Relaxed point defects in ScCu4Al8 (I4/mmm)

Each is one defect in a periodic cell, named by the atoms that it adds and removes. Nearby atoms may have rearranged, and its site needn't be the most stable one. Unless it was free, the lattice is the bulk crystal's, which may come from another functional.

One interstitial H atom (Al8Cu4HSc), relaxed in r2SCAN with the lattice free:
14
Lattice="0 0 5.0975 4.3408 -4.3408 -7.6462 4.3408 4.3408 7.6462" pbc="T T T"
Cu 2.229 -2.107 -1.316
Al 4.413 -2.338 -0.046
Cu 2.256 -2.134 1.233
H 0.072 0.05 2.013
Al 4.413 -1.296 2.518
Al 2.025 0.05 2.503
Al 6.8 0.05 2.503
Al 4.413 1.395 2.518
Sc 0.072 0.05 5.116
Al 3.067 0.05 5.067
Al 5.758 0.05 5.067
Al 4.413 2.437 5.052
Cu 2.256 2.233 6.33
Cu 2.229 2.207 8.879
